Relaxed point defects in AgIn3As2Se2 (P-4m2)

Each is one defect in a periodic cell, named by the atoms that it adds and removes. Nearby atoms may have rearranged, and its site needn't be the most stable one. Unless it was free, the lattice is the bulk crystal's, which may come from another functional.

One Ag vacancy (Ag5As12In18Se12), relaxed in r2SCAN+rVV10:
47
Lattice="-8.5341 4.267 0 -8.5341 -8.5341 0 -21.3352 -12.8011 12.2529" pbc="T T T"
Ag -4.262 -4.262 0
Ag -12.921 -4.292 0.103
Ag -4.144 0.027 0.099
Se -10.445 -8.534 1.453
Se -15.155 -4.271 1.455
Se -10.678 -4.275 1.517
Se -6.427 -4.275 1.523
Se -10.635 0.007 1.525
Se -6.385 0.013 1.517
In -14.936 -10.663 3.05
In -10.664 -6.455 3.022
In -19.187 -6.344 3.022
In -14.944 -6.346 3.029
In -14.943 -2.193 3.021
In -10.659 -2.139 3.057
As -21.344 -10.676 4.57
As -17.06 -10.668 4.603
As -21.323 -6.394 4.569
As -17.071 -6.406 4.598
As -12.802 -6.399 4.563
As -17.07 -2.129 4.584
In -21.325 -12.807 6.127
In -25.597 -8.546 6.139
In -21.331 -8.535 6.11
In -17.068 -8.53 6.148
In -12.81 -8.529 6.118
In -17.069 -4.261 6.129
As -27.747 -12.785 7.671
As -23.468 -12.801 7.664
As -19.195 -12.804 7.674
As -23.453 -8.546 7.675
As -19.212 -8.549 7.683
As -14.928 -8.523 7.689
In -27.735 -14.929 9.194
In -23.406 -14.921 9.236
In -27.783 -10.664 9.24
In -23.416 -10.678 9.233
In -19.264 -10.68 9.238
In -23.471 -6.407 9.203
Se -34.148 -14.962 10.736
Se -29.868 -14.933 10.749
Se -25.593 -14.904 10.73
Se -25.598 -10.666 10.727
Se -21.341 -10.882 10.807
Se -29.864 -10.452 10.806
Ag -29.888 -17.184 12.158
Ag -29.845 -12.683 12.159
